Relaxed structures from a DFT study of an O vacancy holding one H in amorphous In-Ga-Zn oxide (In:Ga:Zn = 2:1:1)

They can include metastable forms and reference structures, such as a clean host or a free molecule. Learned potentials proposed many of the starting structures, and made any amorphous part.

A periodic cell (Ga18HIn36O98Zn18, charge +1), relaxed in r2SCAN:
171
Lattice="13.0015 0 0 0 13.0015 0 0 0 13.0015" pbc="T T T"
O 0.455 0.404 0.062
O 3.183 1.736 0.063
Zn 7.271 2.82 0.125
O 12.057 6.328 0.109
In 2.768 3.704 0.228
O 0.739 4.176 0.324
Ga 2.116 12.58 0.423
In 9.519 12.641 0.432
O 7.811 6.282 0.48
O 6.62 0.945 0.559
In 1.093 6.413 0.614
O 11.218 11.397 0.555
Ga 7.775 8.136 0.723
In 3.829 8.581 0.729
O 9.548 8.719 0.677
O 5.687 3.955 0.84
O 4.496 10.573 0.814
Ga 9.213 5.191 0.961
O 3.163 5.615 0.96
Zn 4.757 1.362 1.073
O 5.441 7.375 1.065
O 1.88 8.28 1.24
O 11.362 3.563 1.335
O 1.111 11.249 1.437
Ga 9.991 2.405 1.5
O 8.464 3.573 1.677
O 12.095 8.659 1.717
In 12.462 12.646 1.841
Ga 0.745 9.507 1.938
O 3.274 12.977 1.86
O 10.544 0.731 2.111
In 10.404 9.938 2.14
O 8.858 11.472 2.052
O 2.436 3.319 2.421
In 0.185 3.553 2.367
O 10.033 5.915 2.426
O 7.298 8.806 2.432
Zn 6.901 0.691 2.588
O 1.024 5.71 2.723
O 0.38 1.349 2.789
Zn 2.401 1.394 2.832
O 5.449 2.024 2.82
Ga 2.909 5.117 2.81
Zn 7.25 10.673 2.755
In 4.19 11.291 2.76
In 6.258 4.01 2.875
Zn 11.302 7.27 2.894
In 5.664 7.598 3.162
O 4.127 9.105 3.203
O 6.059 12.035 3.29
O 4.673 5.622 3.443
O 11.508 11.337 3.429
O 7.41 5.554 3.735
O 8.296 1.118 3.845
O 10.051 8.625 3.834
O 0.831 9.421 3.804
Ga 9.227 5.249 3.928
In 9.656 12.456 3.855
O 10.053 3.66 4.38
O 0.012 3.363 4.604
O 3.074 1.34 4.657
Zn 5.044 1.659 4.698
In 0.986 6.549 4.687
O 11.925 6.501 4.685
H 2.519 7.515 4.71
Zn 8.314 9.103 4.687
O 8.248 11.08 4.716
O 3.387 11.424 4.684
O 0.644 12.284 4.734
In 12.615 1.144 4.796
O 2.516 4.91 4.788
Ga 12.784 10.646 4.765
In 2.717 9.44 4.864
Ga 9.316 2.1 5.05
O 5.956 3.483 5.024
O 6.548 8.003 5.084
O 10.658 0.804 5.175
Zn 11.601 4.512 5.371
In 4.531 4.934 5.508
Zn 6.659 11.899 5.481
Ga 2.333 12.743 5.513
In 1.967 3.028 5.578
O 9.399 6.141 5.592
Zn 7.418 6.356 5.618
In 10.699 7.963 5.84
O 5.759 0.469 5.999
O 11.8 9.774 6.064
O 1.1 1.283 6.276
O 1.442 10.274 6.449
O 8.845 8.732 6.564
O 8.649 2.383 6.704
O 3.729 3.337 6.692
Zn 6.966 3.339 6.681
O 3.728 8.88 6.691
O 0.983 6.587 6.8
In 5.798 8.717 6.931
O 4.771 6.294 7.026
O 6.649 10.63 7.126
O 7.356 5.245 7.223
O 11.386 4.608 7.293
O 2.968 12.618 7.362
In 2.858 6.995 7.522
In 4.909 0.734 7.847
In 9.408 5.486 7.778
In 8.927 10.352 7.779
In 12.856 10.295 7.882
O 10.734 7.165 7.95
In 2.94 10.533 7.952
O 9.398 12.317 8.058
O 12.589 12.434 8.062
O 6.402 2.326 8.244
In 1.218 0.798 8.324
In 8.266 1.077 8.348
In 12.659 6.101 8.331
O 0.447 2.766 8.446
Ga 3.668 3.623 8.494
O 2.48 5.042 8.74
O 10.902 10.14 8.801
O 3.396 1.814 8.906
In 6.127 5.973 8.892
O 6.101 8.016 8.853
In 11.481 3.199 8.963
Ga 11.012 12.641 8.972
O 6.454 12.79 8.964
O 10.389 1.417 9.115
Ga 6.276 10.967 9.079
O 12.883 8.03 9.198
O 4.573 10.324 9.166
O 1.403 10.376 9.344
O 9.586 4.104 9.394
O 5.127 4.249 9.439
O 2.982 7.725 9.416
Ga 11.068 8.397 9.386
O 7.836 10.025 9.594
O 8.072 6.265 9.761
Zn 1.182 3.769 9.904
Ga 6.346 2.9 10.091
O 12.521 4.857 10.064
Zn 4.669 8.513 10.162
O 1.282 1.002 10.416
O 7.944 1.729 10.376
Zn 8.054 8.115 10.373
In 3.119 5.871 10.634
In 1.411 8.711 10.64
Ga 8.71 4.886 10.815
O 10.057 8.019 10.82
O 11.581 12.608 10.825
In 3.255 1.379 11.016
Zn 9.813 1.829 11.03
O 5.061 6.507 11.04
O 5.313 1.698 11.058
O 2.713 3.767 11.101
O 11.741 2.476 11.289
O 5.9 11.353 11.25
In 6.783 0.25 11.441
Ga 12.781 0.94 11.435
O 7.136 4.065 11.447
Zn 7.697 10.425 11.635
O 1.652 6.864 11.654
O 3.557 9.236 11.674
O 12.723 9.352 11.805
Zn 12.032 11.058 11.801
O 8.517 12.089 11.766
O 3.081 12.307 11.877
Ga 4.285 10.931 11.986
O 7.178 8.689 12.067
In 11.935 4.395 12.255
O 9.836 4.804 12.256
In 11.217 8.101 12.584
In 5.87 5.728 12.784
O 9.292 1.694 12.902

A periodic cell (Ga18HIn36O98Zn18, charge +1), relaxed in HSE06:
171
Lattice="13.0015 0 0 0 13.0015 0 0 0 13.0015" pbc="T T T"
O 3.203 1.755 0.049
O 0.456 0.407 0.058
Zn 7.255 2.852 0.141
O 12.088 6.337 0.082
In 2.731 3.695 0.219
O 0.726 4.183 0.321
Ga 2.107 12.569 0.427
In 9.534 12.617 0.422
O 7.792 6.294 0.518
O 11.228 11.393 0.546
O 6.615 0.979 0.562
In 1.101 6.407 0.627
In 3.789 8.569 0.638
Ga 7.82 8.145 0.744
O 9.593 8.686 0.701
O 4.398 10.559 0.82
O 5.718 4 0.87
Ga 9.194 5.191 0.967
O 3.153 5.579 0.964
Zn 4.749 1.373 1.09
O 5.364 7.385 1.088
O 11.385 3.541 1.328
O 1.889 8.269 1.271
O 1.089 11.25 1.423
Ga 10.011 2.389 1.46
O 8.5 3.553 1.644
O 12.113 8.659 1.729
In 12.455 12.653 1.827
Ga 0.758 9.509 1.945
O 3.262 12.981 1.856
O 8.885 11.452 2.037
O 10.546 0.719 2.095
In 10.43 9.935 2.14
O 2.415 3.307 2.41
In 0.188 3.549 2.366
O 10.043 5.889 2.43
O 7.274 8.811 2.417
Zn 6.889 0.707 2.597
O 1.022 5.699 2.724
Zn 7.265 10.686 2.747
O 0.36 1.34 2.793
Zn 2.379 1.383 2.842
O 5.443 2.042 2.835
Ga 2.905 5.101 2.803
In 4.174 11.292 2.765
In 6.22 4.027 2.904
Zn 11.292 7.268 2.9
In 5.615 7.654 3.16
O 6.042 12.035 3.249
O 4.135 9.151 3.292
O 11.506 11.345 3.415
O 4.667 5.637 3.453
O 8.311 1.112 3.828
O 7.441 5.482 3.754
O 10.062 8.633 3.833
O 0.849 9.465 3.803
In 9.655 12.457 3.828
Ga 9.251 5.222 3.935
O 10.062 3.646 4.421
O 0.017 3.357 4.597
O 3.047 1.35 4.666
Zn 5.017 1.668 4.712
In 1 6.529 4.691
O 11.947 6.51 4.695
H 2.495 7.528 4.712
Zn 8.329 9.118 4.707
Ga 12.774 10.664 4.742
O 8.229 11.093 4.674
O 3.363 11.453 4.677
In 12.611 1.151 4.797
O 2.511 4.891 4.766
O 0.623 12.3 4.761
In 2.704 9.473 4.888
Ga 9.318 2.077 5.05
O 5.919 3.494 5.049
O 6.559 7.983 5.074
O 10.661 0.788 5.154
Zn 11.615 4.507 5.38
In 4.5 4.939 5.508
Zn 6.636 11.887 5.472
Ga 2.315 12.747 5.529
In 1.958 3.026 5.577
O 9.418 6.146 5.586
Zn 7.431 6.331 5.595
In 10.719 7.968 5.834
O 5.718 0.449 5.996
O 11.831 9.769 6.05
O 1.08 1.302 6.284
O 1.456 10.318 6.461
O 8.898 8.764 6.562
O 8.611 2.32 6.689
Zn 6.964 3.34 6.692
O 3.689 3.366 6.701
O 3.7 8.877 6.704
O 1.006 6.534 6.805
In 5.761 8.682 6.891
O 4.759 6.297 7.003
O 6.636 10.579 7.082
O 7.381 5.25 7.232
O 11.391 4.598 7.301
O 2.95 12.634 7.379
In 2.859 6.986 7.534
In 9.429 5.492 7.765
In 8.972 10.329 7.823
In 4.905 0.734 7.85
O 10.753 7.153 7.94
In 12.854 10.345 7.854
In 2.931 10.546 7.965
O 9.409 12.298 8.099
O 12.593 12.458 8.076
O 6.393 2.311 8.244
In 1.221 0.823 8.326
In 8.246 1.047 8.345
In 12.668 6.071 8.321
O 0.435 2.767 8.466
Ga 3.686 3.632 8.503
O 2.503 5.045 8.767
O 6.053 8.004 8.81
O 10.937 10.097 8.787
O 3.412 1.824 8.912
In 6.147 5.98 8.893
O 6.454 12.763 8.907
In 11.482 3.212 8.984
Ga 6.281 10.947 8.987
Ga 11.022 12.685 8.976
O 10.383 1.441 9.1
O 12.898 7.946 9.236
O 4.573 10.355 9.153
O 1.381 10.336 9.319
O 9.6 4.139 9.39
O 5.161 4.257 9.418
O 2.973 7.712 9.418
Ga 11.108 8.365 9.383
O 7.813 10.008 9.578
O 8.058 6.277 9.79
Zn 1.189 3.779 9.906
Ga 6.352 2.887 10.085
O 12.528 4.857 10.067
Zn 4.651 8.531 10.122
O 1.293 1.01 10.414
O 7.94 1.695 10.357
Zn 8.108 8.107 10.436
In 3.132 5.875 10.647
In 1.396 8.688 10.623
Ga 8.708 4.885 10.816
O 10.093 8.028 10.822
O 11.595 12.625 10.818
In 3.263 1.379 11.016
O 5.317 1.679 11.035
Zn 9.811 1.806 11.016
O 2.72 3.782 11.107
O 5.06 6.494 11.07
O 11.748 2.487 11.286
O 5.878 11.395 11.288
Ga 12.792 0.957 11.432
O 7.157 4.034 11.436
In 6.788 0.263 11.476
O 3.561 9.264 11.635
Zn 7.633 10.442 11.604
O 1.728 6.904 11.705
O 12.725 9.353 11.787
Zn 12.048 11.068 11.798
O 8.497 12.085 11.786
O 3.061 12.319 11.878
Ga 4.268 10.955 11.991
O 7.213 8.691 12.099
In 11.925 4.401 12.262
O 9.835 4.84 12.261
In 11.246 8.102 12.583
In 5.852 5.765 12.826
O 9.332 1.649 12.881

A periodic cell (Ga18In36O99Zn18), relaxed in r2SCAN:
171
Lattice="13.0015 0 0 0 13.0015 0 0 0 13.0015" pbc="T T T"
O 0.463 0.381 0.062
O 3.191 1.74 0.051
O 12.067 6.343 0.099
Zn 7.26 2.859 0.154
In 2.754 3.709 0.196
O 0.731 4.193 0.316
Ga 2.14 12.572 0.41
O 7.783 6.286 0.488
In 9.549 12.641 0.46
O 6.624 0.985 0.587
In 1.11 6.422 0.585
O 11.239 11.388 0.573
Ga 7.77 8.139 0.742
In 3.836 8.647 0.729
O 9.553 8.71 0.706
O 4.448 10.647 0.75
O 5.679 3.977 0.857
O 3.17 5.614 0.936
Ga 9.19 5.204 0.971
Zn 4.753 1.4 1.087
O 5.43 7.409 1.059
O 1.883 8.289 1.2
O 11.377 3.56 1.346
Ga 10.003 2.408 1.514
O 1.138 11.24 1.452
O 8.476 3.575 1.68
O 12.113 8.657 1.738
O 3.272 0.004 1.856
In 12.489 12.627 1.862
Ga 0.772 9.494 1.967
O 10.563 0.73 2.135
O 8.88 11.463 2.072
In 10.426 9.929 2.165
O 2.427 3.313 2.363
In 0.195 3.565 2.378
O 10.038 5.921 2.424
O 7.289 8.811 2.449
Zn 6.895 0.719 2.613
O 1.029 5.727 2.712
In 4.194 11.322 2.73
O 0.384 1.341 2.8
Zn 2.403 1.412 2.841
O 5.442 2.045 2.848
Ga 2.903 5.113 2.788
Zn 7.257 10.681 2.766
In 6.217 4.043 2.905
Zn 11.336 7.255 2.904
O 4.142 9.165 3.118
In 5.611 7.623 3.167
O 6.066 12.048 3.281
O 4.669 5.627 3.416
O 11.531 11.321 3.455
O 7.429 5.546 3.732
O 10.056 8.613 3.847
O 0.886 9.39 3.825
O 8.304 1.109 3.861
Ga 9.245 5.253 3.932
In 9.67 12.447 3.874
O 10.055 3.658 4.387
O 12.993 3.344 4.617
O 3.066 1.341 4.667
Zn 5.018 1.728 4.738
O 2.493 4.777 4.709
In 1.006 6.475 4.734
O 11.927 6.487 4.683
Zn 8.315 9.086 4.673
O 8.239 11.078 4.73
O 3.397 11.441 4.66
O 0.653 12.265 4.747
In 12.612 1.128 4.797
Ga 12.841 10.604 4.799
In 2.807 9.433 4.89
Ga 9.315 2.103 5.063
O 5.89 3.566 5.051
O 2.812 7.369 5.11
O 6.553 7.995 5.072
O 10.654 0.803 5.198
Zn 11.603 4.508 5.397
In 4.433 5.054 5.514
Zn 6.662 11.928 5.492
Ga 2.344 12.734 5.51
In 1.954 3.002 5.629
O 9.391 6.149 5.596
Zn 7.396 6.322 5.602
In 10.693 7.95 5.853
O 5.759 0.5 6.002
O 11.812 9.746 6.077
O 1.086 1.256 6.285
O 1.458 10.239 6.481
O 8.818 8.743 6.574
O 8.62 2.4 6.702
O 3.731 3.372 6.694
Zn 6.927 3.364 6.679
O 0.922 6.488 6.848
O 3.902 9.135 6.785
In 5.914 8.734 6.944
O 4.79 6.341 7.086
O 7.353 5.258 7.236
O 6.678 10.682 7.178
O 11.342 4.605 7.312
In 2.843 7.201 7.309
O 2.973 12.64 7.364
In 9.39 5.489 7.795
In 8.911 10.379 7.78
In 4.92 0.749 7.861
In 12.867 10.271 7.901
O 10.707 7.174 7.973
In 2.965 10.593 8.01
O 9.396 12.341 8.045
O 12.585 12.419 8.067
In 1.2 0.789 8.332
O 6.405 2.347 8.256
In 8.264 1.1 8.362
O 0.412 2.75 8.432
In 12.642 6.111 8.375
Ga 3.667 3.639 8.493
O 2.438 5 8.735
O 10.886 10.171 8.802
O 3.4 1.821 8.901
In 6.099 6.005 8.889
O 6.137 8.069 8.899
In 11.46 3.202 8.972
Ga 11.008 12.628 8.977
O 6.461 12.82 8.985
O 10.385 1.412 9.132
Ga 6.281 10.999 9.138
O 12.853 8.083 9.188
O 2.956 7.745 9.307
O 4.548 10.448 9.342
O 9.567 4.105 9.418
O 5.123 4.263 9.447
Ga 11.035 8.426 9.393
O 1.403 10.414 9.376
O 7.854 10.062 9.622
O 8.051 6.274 9.775
Zn 1.18 3.766 9.872
Ga 6.341 2.92 10.103
O 12.504 4.849 10.079
Zn 4.624 8.523 10.12
O 1.274 1.029 10.416
O 7.949 1.752 10.394
Zn 8.012 8.133 10.372
In 3.1 5.886 10.542
In 1.412 8.718 10.625
Ga 8.691 4.9 10.833
O 10.036 8.046 10.833
O 11.591 12.606 10.831
In 3.258 1.399 11.006
Zn 9.814 1.827 11.048
O 5.03 6.525 11.025
O 5.319 1.712 11.07
O 2.711 3.762 11.089
O 11.736 2.475 11.309
O 5.95 11.391 11.309
Ga 12.782 0.944 11.445
In 6.806 0.286 11.486
O 7.122 4.079 11.468
O 1.644 6.859 11.603
O 3.534 9.231 11.655
Zn 7.73 10.447 11.664
O 12.723 9.352 11.807
Zn 12.054 11.065 11.814
O 8.548 12.115 11.787
O 3.067 12.32 11.834
Ga 4.276 10.941 11.887
O 7.19 8.714 12.09
In 11.926 4.402 12.262
O 9.828 4.824 12.269
In 11.212 8.112 12.59
In 5.817 5.752 12.793
O 9.314 1.686 12.921

A periodic cell (Ga18HIn36O98Zn18, charge -1), relaxed in r2SCAN:
171
Lattice="13.0015 0 0 0 13.0015 0 0 0 13.0015" pbc="T T T"
O 0.456 0.504 -0.001
O 3.17 1.681 0.029
Zn 7.261 2.809 0.145
O 12.049 6.345 0.056
In 2.746 3.666 0.234
O 0.724 4.16 0.289
O 7.868 6.298 0.41
Ga 2.135 12.703 0.381
In 9.501 12.678 0.403
O 11.21 11.451 0.502
O 6.593 0.928 0.559
In 1.088 6.408 0.619
O 9.523 8.789 0.595
Ga 7.763 8.146 0.674
O 5.699 3.952 0.826
In 3.853 8.581 0.779
O 4.51 10.599 0.816
Ga 9.265 5.208 0.931
O 3.15 5.592 0.969
O 5.497 7.359 1.007
Zn 4.716 1.31 1.119
O 1.853 8.321 1.143
O 11.334 3.617 1.307
O 1.072 11.318 1.277
Ga 9.977 2.444 1.471
O 12.071 8.689 1.64
O 8.47 3.618 1.661
Ga 0.722 9.576 1.795
In 12.467 12.713 1.784
O 3.256 12.981 1.863
O 10.536 0.769 2.049
O 8.844 11.505 2.019
In 10.396 9.968 2.089
O 2.443 3.279 2.366
In 0.168 3.598 2.375
O 10.032 5.987 2.4
O 7.309 8.807 2.395
Zn 6.884 0.68 2.604
O 0.961 5.698 2.687
Zn 7.245 10.674 2.718
O 0.372 1.399 2.752
O 5.456 2.027 2.822
Ga 2.87 5.08 2.81
In 4.148 11.269 2.768
In 6.198 4.019 2.884
Zn 11.366 7.304 2.886
Zn 2.391 1.415 2.983
In 5.709 7.526 3.126
O 4.121 8.956 3.067
O 6.042 12.012 3.29
O 4.674 5.594 3.422
O 11.501 11.399 3.357
O 0.82 9.612 3.635
O 7.365 5.601 3.687
O 8.314 1.137 3.811
O 10.052 8.669 3.783
In 9.681 12.493 3.821
Ga 9.188 5.304 3.873
O 9.983 3.719 4.344
O 3.241 0.923 4.587
O 12.878 3.44 4.58
Zn 5.001 1.635 4.714
O 2.491 4.883 4.685
O 11.973 6.605 4.677
In 1.126 6.687 4.693
Zn 8.323 9.122 4.66
Ga 12.802 10.73 4.676
O 3.39 11.114 4.66
O 8.279 11.101 4.681
O 0.65 12.37 4.715
In 12.689 1.252 4.791
In 2.627 9.129 4.768
Ga 9.338 2.132 5.018
O 5.893 3.482 5.039
O 10.701 0.86 5.115
O 6.561 8.026 5.066
Zn 11.548 4.676 5.319
Zn 6.69 11.903 5.45
Ga 2.4 12.506 5.448
In 4.412 4.894 5.503
O 9.381 6.188 5.541
Zn 7.394 6.365 5.596
In 10.723 8.01 5.788
O 5.882 0.502 6.012
O 11.815 9.844 5.974
O 1.187 1.491 6.191
In 1.441 3.574 6.18
O 1.453 10.45 6.351
O 8.882 8.76 6.535
Zn 6.953 3.33 6.649
O 0.885 5.57 6.649
O 3.752 8.899 6.648
O 8.632 2.365 6.669
O 3.545 3.372 6.695
In 5.782 8.752 6.898
O 4.647 6.258 7.048
O 6.686 10.644 7.105
O 7.33 5.252 7.188
O 11.246 4.562 7.257
O 2.997 12.588 7.332
H 1.212 7.931 7.388
In 2.717 7.013 7.531
In 4.906 0.709 7.8
In 9.376 5.506 7.764
In 8.961 10.354 7.773
In 12.872 10.402 7.762
O 10.776 7.161 7.88
In 2.941 10.472 7.886
O 9.435 12.317 8.05
O 12.622 12.525 8.012
In 1.292 0.876 8.185
O 6.389 2.328 8.221
In 8.247 1.062 8.304
O 0.494 2.904 8.279
In 12.667 6.027 8.268
Ga 3.705 3.634 8.48
O 10.976 10.089 8.731
O 2.5 5.027 8.814
In 6.086 5.999 8.844
O 6.144 8.041 8.816
O 3.421 1.806 8.873
In 11.469 3.209 8.911
Ga 11.047 12.697 8.937
O 6.455 12.792 8.948
Ga 6.279 10.97 9.047
O 10.393 1.444 9.067
O 4.58 10.322 9.128
O 1.374 10.252 9.252
O 9.558 4.092 9.39
O 5.152 4.25 9.43
O 12.833 7.753 9.428
Ga 11.103 8.353 9.354
O 3.067 7.681 9.468
O 7.851 10.057 9.574
O 8.071 6.268 9.705
Zn 1.207 3.763 9.901
O 12.514 4.777 10.039
Ga 6.362 2.899 10.069
Zn 4.701 8.528 10.166
O 1.245 1.171 10.302
O 7.941 1.714 10.335
Zn 8.036 8.126 10.321
In 1.423 8.633 10.621
In 3.181 5.852 10.664
Ga 8.699 4.907 10.795
O 10.027 8.059 10.769
O 11.629 12.6 10.763
In 3.254 1.395 10.973
O 5.318 1.713 11.041
Zn 9.775 1.912 10.996
O 5.134 6.492 11.01
O 2.75 3.726 11.113
O 5.882 11.361 11.242
O 11.692 2.472 11.259
In 6.764 0.256 11.436
Ga 12.777 0.972 11.368
O 7.148 4.057 11.434
Zn 7.693 10.437 11.614
O 1.685 6.806 11.667
O 3.587 9.232 11.69
O 8.506 12.105 11.741
O 12.751 9.363 11.79
Zn 12.074 11.072 11.788
O 3.053 12.315 11.811
O 7.159 8.699 12.015
Ga 4.265 10.941 11.991
In 11.944 4.405 12.21
O 9.848 4.81 12.214
In 11.207 8.119 12.532
In 5.922 5.707 12.755
O 9.241 1.736 12.875

A periodic cell (Ga18HIn36O98Zn18, charge -1), relaxed in HSE06:
171
Lattice="13.0015 0 0 0 13.0015 0 0 0 13.0015" pbc="T T T"
O 3.193 1.717 0.012
O 12.082 6.357 0.045
Zn 7.248 2.846 0.152
In 2.717 3.672 0.214
O 0.719 4.18 0.277
Ga 2.124 12.687 0.383
In 9.516 12.668 0.385
O 7.814 6.309 0.458
O 11.212 11.444 0.485
O 6.596 0.969 0.558
In 1.106 6.409 0.615
O 9.547 8.756 0.613
Ga 7.781 8.159 0.694
In 3.826 8.633 0.781
O 4.46 10.634 0.838
O 5.722 3.995 0.864
Ga 9.213 5.219 0.954
O 3.158 5.568 0.954
O 5.424 7.389 1.04
Zn 4.716 1.335 1.123
O 1.845 8.326 1.145
O 11.377 3.581 1.289
O 1.054 11.313 1.258
Ga 10.003 2.434 1.422
O 8.502 3.589 1.627
O 12.069 8.707 1.632
Ga 0.719 9.578 1.807
In 12.454 12.711 1.755
O 3.245 12.995 1.853
O 10.537 0.76 2.025
O 8.86 11.502 1.997
In 10.401 9.976 2.08
O 2.422 3.286 2.353
In 0.178 3.591 2.37
O 10.033 5.96 2.407
O 7.275 8.827 2.384
Zn 6.881 0.707 2.615
O 0.988 5.702 2.682
Zn 7.252 10.704 2.713
O 0.367 1.348 2.751
O 5.453 2.048 2.831
Ga 2.87 5.083 2.802
In 4.128 11.292 2.792
In 6.186 4.034 2.915
Zn 11.335 7.318 2.874
Zn 2.374 1.416 2.958
In 5.659 7.589 3.136
O 4.094 9.006 3.096
O 11.498 11.414 3.342
O 6.021 12.029 3.268
O 4.682 5.621 3.432
O 0.816 9.65 3.635
O 7.421 5.511 3.721
O 8.332 1.146 3.801
O 10.049 8.699 3.772
In 9.676 12.504 3.794
Ga 9.249 5.275 3.914
O 10.04 3.712 4.409
O 12.899 3.39 4.522
O 3.197 0.976 4.592
O 11.967 6.651 4.642
O 8.256 11.121 4.635
Zn 4.977 1.647 4.718
O 2.504 4.889 4.683
In 1.122 6.684 4.705
Zn 8.337 9.144 4.673
Ga 12.761 10.73 4.666
O 3.341 11.144 4.668
In 12.685 1.232 4.78
In 2.589 9.145 4.803
O 0.624 12.345 4.838
Ga 9.364 2.124 5.023
O 10.706 0.836 5.098
O 5.867 3.487 5.062
O 6.578 8.008 5.056
Zn 11.68 4.693 5.388
Zn 6.679 11.908 5.448
In 4.406 4.897 5.501
O 9.392 6.213 5.549
Ga 2.399 12.556 5.46
Zn 7.411 6.332 5.577
In 10.724 8.009 5.78
O 5.812 0.478 6.008
O 11.813 9.841 5.979
In 1.464 3.544 6.122
O 1.15 1.499 6.212
O 1.467 10.307 6.415
O 0.597 5.409 6.478
O 8.911 8.797 6.536
O 8.595 2.292 6.652
Zn 6.96 3.327 6.658
O 3.525 3.398 6.702
O 3.796 8.911 6.661
In 5.821 8.735 6.882
O 4.711 6.251 7.025
O 6.698 10.622 7.08
O 7.361 5.246 7.206
O 11.178 4.513 7.291
H 1.253 7.61 7.317
O 2.966 12.595 7.338
In 2.87 7.073 7.556
In 4.902 0.722 7.813
In 9.384 5.495 7.784
In 9.011 10.338 7.816
In 12.876 10.405 7.769
O 10.784 7.136 7.876
In 2.953 10.489 7.902
O 12.627 12.513 8.034
O 9.443 12.303 8.09
In 1.273 0.885 8.197
O 6.381 2.321 8.223
In 12.684 5.992 8.228
In 8.238 1.042 8.309
O 0.479 2.886 8.326
Ga 3.69 3.648 8.486
O 10.999 10.052 8.735
O 2.495 5.065 8.78
O 6.113 8.022 8.798
O 3.424 1.818 8.873
In 11.466 3.22 8.941
In 6.12 5.992 8.861
Ga 11.056 12.722 8.944
O 6.455 12.779 8.901
Ga 6.293 10.965 8.982
O 10.392 1.454 9.062
O 4.593 10.351 9.131
O 12.889 7.756 9.317
Ga 11.146 8.315 9.341
O 1.384 10.246 9.257
O 9.553 4.09 9.434
O 5.158 4.256 9.406
O 3.089 7.709 9.489
O 7.838 10.039 9.564
O 8.068 6.269 9.738
Zn 1.194 3.794 9.899
O 12.509 4.813 10.032
Ga 6.355 2.89 10.063
Zn 4.721 8.554 10.18
O 1.265 1.125 10.308
O 7.928 1.69 10.321
Zn 8.093 8.117 10.372
In 1.408 8.625 10.597
In 3.173 5.868 10.653
Ga 8.686 4.9 10.822
O 10.077 8.036 10.762
O 11.636 12.618 10.764
In 3.254 1.392 10.97
O 5.312 1.692 11.014
Zn 9.776 1.909 10.97
O 5.119 6.465 11.037
O 2.741 3.756 11.091
O 11.718 2.495 11.246
O 5.873 11.405 11.274
Ga 12.789 0.986 11.366
O 7.144 4.031 11.431
In 6.771 0.275 11.466
Zn 7.639 10.453 11.59
O 1.703 6.834 11.667
O 3.616 9.257 11.702
O 12.718 9.346 11.726
Zn 12.071 11.07 11.769
O 8.489 12.103 11.757
O 3.049 12.331 11.822
O 7.186 8.699 12.035
Ga 4.263 10.967 12.006
In 11.927 4.42 12.225
O 9.837 4.863 12.245
In 11.22 8.112 12.538
O 9.288 1.706 12.841
In 5.859 5.748 12.815
O 0.461 0.509 12.997
